Relaxed structures: C2/c LuNbO4(010) on Fm-3m Na2O(111)

2 cells of LuNbO4(010) on 4 of Na2O(111), with [100] along [1-21]; the film is strained by +4.1% and −4.0% in the plane and +0.3% along its normal. The learned potential PET-MAD placed the film on the substrate, for up to three pairs of terminations. DFT then relaxed up to 6 Å on each side of the interface, with the rest of the substrate held and the rest of the film rigid, and the same atoms of each slab alone.

The interface (16 Lu, 48 Na, 16 Nb and 88 O atoms), relaxed in r2SCAN+rVV10:
168
Lattice="0 6.6883 0 -7.723 0 0 0 0 53.76" pbc="T T F"
Na -5.787 3.339 6.675
Na -1.925 3.339 6.675
Na -7.717 6.683 6.675
Na -3.856 6.683 6.675
O -5.787 1.113 7.498
O -1.926 1.113 7.498
O -7.718 4.457 7.498
O -3.856 4.457 7.498
Na -7.717 2.228 8.304
Na -3.855 2.228 8.304
Na -5.786 5.572 8.304
Na -1.925 5.572 8.304
Na -5.792 1.112 9.881
Na -1.931 1.112 9.881
Na -3.862 4.456 9.881
Na 0 4.456 9.881
O -7.72 2.228 10.66
O -3.859 2.228 10.66
O -5.789 5.572 10.66
O -1.928 5.572 10.66
Na -3.862 0 11.448
Na 0 0 11.448
Na -5.792 3.344 11.448
Na -1.931 3.344 11.448
Na -3.862 2.229 13.024
Na 0 2.229 13.024
Na -5.792 5.574 13.024
Na -1.931 5.574 13.024
O -3.862 0 13.813
O 0 0 13.813
O -5.792 3.344 13.813
O -1.931 3.344 13.813
Na -5.792 1.115 14.601
Na -1.931 1.115 14.601
Na -3.862 4.459 14.601
Na 0 4.459 14.601
Na -3.862 0 16.177
Na 0 0 16.177
Na -5.792 3.344 16.177
Na -1.931 3.344 16.177
O -5.792 1.115 16.965
O -1.931 1.115 16.965
O -3.862 4.459 16.965
O 0 4.459 16.965
Na -3.862 2.229 17.754
Na 0 2.229 17.754
Na -5.792 5.574 17.754
Na -1.931 5.574 17.754
Na -5.792 1.111 19.341
Na -1.935 1.109 19.341
Na -3.861 4.453 19.341
Na -0.004 4.455 19.341
O -3.86 2.218 20.136
O -0.01 2.227 20.117
O -5.786 5.571 20.117
O -1.937 5.562 20.136
Na -5.797 3.339 20.913
Na -1.938 3.333 20.933
Na -7.722 6.682 20.912
Na -3.86 6.678 20.933
Na -3.862 2.208 22.531
Na -0.011 2.227 22.504
Na -5.788 5.57 22.507
Na -1.937 5.553 22.529
O -5.822 3.338 23.238
O -7.702 6.681 23.236
O -1.939 3.312 23.333
O -3.861 6.657 23.335
Na -1.898 1.075 24.139
Na -5.8 1.16 24.116
Na -3.898 4.42 24.138
Na -0.006 4.503 24.117
O -0.988 1.104 26.334
O -4.921 1.539 26.329
O -4.78 4.45 26.337
O -0.916 4.881 26.329
Nb -4.844 2.991 27.432
Lu -0.986 2.992 27.363
Lu -4.817 6.339 27.361
Nb -0.959 6.334 27.431
O -3.008 2.928 28.169
O -6.672 3.053 28.176
O -6.853 6.29 28.174
O -2.797 6.379 28.169
O -4.936 1.219 28.991
O -0.861 1.42 28.989
O -1.084 4.56 28.988
O -4.726 4.767 28.993
Nb -6.761 1.317 29.713
Nb -2.905 4.662 29.715
Lu -2.9 1.318 29.971
Lu -6.764 4.66 29.971
O -6.411 2.719 30.87
O -3.252 3.258 30.868
O -2.553 6.063 30.87
O -7.114 6.604 30.868
O -4.505 1.032 31.663
O -1.297 1.602 31.659
O -0.644 4.376 31.663
O -5.158 4.946 31.659
Lu -4.832 2.99 32.581
Lu -0.97 6.334 32.581
Nb -0.969 2.988 32.837
Nb -4.831 6.332 32.837
O -6.925 2.839 33.621
O -2.736 3.145 33.617
O -3.063 6.183 33.621
O -6.597 6.489 33.617
O -1.131 1.165 34.307
O -4.668 1.474 34.308
O -4.992 4.509 34.307
O -0.807 4.818 34.308
Nb -2.9 1.313 35.088
Nb -6.762 4.658 35.088
Lu -6.761 1.316 35.346
Lu -2.899 4.661 35.346
O -2.577 2.702 36.265
O -7.088 3.275 36.267
O -6.439 6.046 36.265
O -3.226 6.619 36.267
O -0.644 1.032 37.031
O -5.158 1.602 37.028
O -4.505 4.376 37.031
O -1.297 4.946 37.028
Lu -0.97 2.99 37.95
Lu -4.832 6.334 37.95
Nb -4.831 2.988 38.205
Nb -0.969 6.332 38.205
O -3.063 2.839 38.989
O -6.597 3.145 38.986
O -6.925 6.183 38.989
O -2.736 6.489 38.986
O -4.992 1.165 39.676
O -0.807 1.474 39.677
O -1.131 4.509 39.676
O -4.668 4.818 39.677
Nb -6.762 1.313 40.457
Nb -2.9 4.658 40.457
Lu -2.899 1.316 40.714
Lu -6.761 4.661 40.714
O -6.439 2.702 41.634
O -3.226 3.275 41.636
O -2.577 6.046 41.634
O -7.088 6.619 41.636
O -4.497 1.033 42.461
O -1.309 1.599 42.459
O -0.635 4.377 42.461
O -5.171 4.943 42.459
Lu -4.836 2.989 43.361
Lu -0.974 6.333 43.361
Nb -0.974 2.988 43.628
Nb -4.836 6.333 43.628
O -6.886 2.883 44.343
O -2.785 3.095 44.342
O -3.025 6.227 44.343
O -6.646 6.44 44.342
O -1.083 1.266 45.175
O -4.726 1.368 45.173
O -4.945 4.61 45.175
O -0.865 4.712 45.173
Nb -2.905 1.314 45.94
Nb -6.766 4.659 45.94
Lu -6.768 1.317 46.003
Lu -2.906 4.661 46.003
O -2.892 2.769 47.033
O -6.781 3.205 47.036
O -6.753 6.113 47.033
O -2.92 6.549 47.036

The strained slab of C2/c LuNbO4(010) alone (16 Lu, 16 Nb and 64 O atoms), relaxed in r2SCAN+rVV10:
96
Lattice="0 6.6883 0 -7.723 0 0 0 0 34.56" pbc="T T F"
O -0.953 1.095 6.956
O -4.851 1.513 6.957
O -4.815 4.439 6.956
O -0.989 4.857 6.957
Nb -4.832 2.976 8.032
Lu -0.971 2.976 7.996
Lu -4.832 6.32 7.996
Nb -0.971 6.32 8.032
O -3.003 2.924 8.798
O -6.661 3.027 8.799
O -6.865 6.269 8.798
O -2.8 6.371 8.799
O -4.943 1.193 9.627
O -0.86 1.414 9.626
O -1.081 4.537 9.627
O -4.722 4.758 9.626
Nb -6.763 1.303 10.337
Nb -2.901 4.648 10.337
Lu -2.901 1.303 10.589
Lu -6.763 4.647 10.589
O -6.419 2.703 11.496
O -3.245 3.247 11.494
O -2.558 6.047 11.496
O -7.106 6.591 11.494
O -4.504 1.018 12.295
O -1.296 1.588 12.291
O -0.642 4.362 12.295
O -5.157 4.932 12.291
Lu -4.83 2.976 13.213
Lu -0.969 6.32 13.213
Nb -0.968 2.974 13.468
Nb -4.83 6.318 13.468
O -2.735 3.131 14.249
O -6.596 6.475 14.249
O -6.924 2.825 14.253
O -3.062 6.169 14.253
O -1.13 1.151 14.939
O -4.667 1.46 14.94
O -4.991 4.495 14.939
O -0.806 4.804 14.94
Nb -2.899 1.299 15.72
Nb -6.761 4.644 15.72
Lu -6.76 1.302 15.977
Lu -2.898 4.646 15.977
O -2.576 2.688 16.897
O -7.087 3.261 16.899
O -6.438 6.032 16.897
O -3.225 6.605 16.899
O -0.642 1.018 17.663
O -5.157 1.588 17.66
O -4.504 4.362 17.663
O -1.296 4.932 17.66
Lu -0.969 2.976 18.582
Lu -4.83 6.32 18.582
Nb -4.83 2.974 18.837
Nb -0.968 6.318 18.837
O -3.062 2.825 19.621
O -6.596 3.131 19.617
O -6.924 6.169 19.621
O -2.735 6.475 19.617
O -4.991 1.151 20.308
O -0.806 1.46 20.309
O -1.13 4.495 20.308
O -4.667 4.804 20.309
Nb -6.761 1.299 21.088
Nb -2.899 4.644 21.088
Lu -2.898 1.302 21.346
Lu -6.76 4.646 21.346
O -6.438 2.688 22.265
O -3.225 3.261 22.268
O -2.576 6.032 22.265
O -7.087 6.605 22.268
O -4.496 1.019 23.093
O -1.308 1.584 23.091
O -0.634 4.363 23.093
O -5.17 4.929 23.091
Lu -4.835 2.975 23.993
Lu -0.973 6.319 23.993
Nb -0.973 2.974 24.26
Nb -4.834 6.319 24.26
O -6.885 2.869 24.975
O -2.784 3.081 24.974
O -3.023 6.213 24.975
O -6.645 6.425 24.974
O -1.082 1.252 25.807
O -4.725 1.354 25.805
O -4.944 4.596 25.807
O -0.864 4.698 25.805
Lu -6.767 1.303 26.634
Nb -2.904 1.3 26.571
Nb -6.765 4.644 26.571
Lu -2.905 4.647 26.634
O -2.891 2.755 27.665
O -6.78 3.191 27.668
O -6.752 6.099 27.665
O -2.919 6.535 27.668
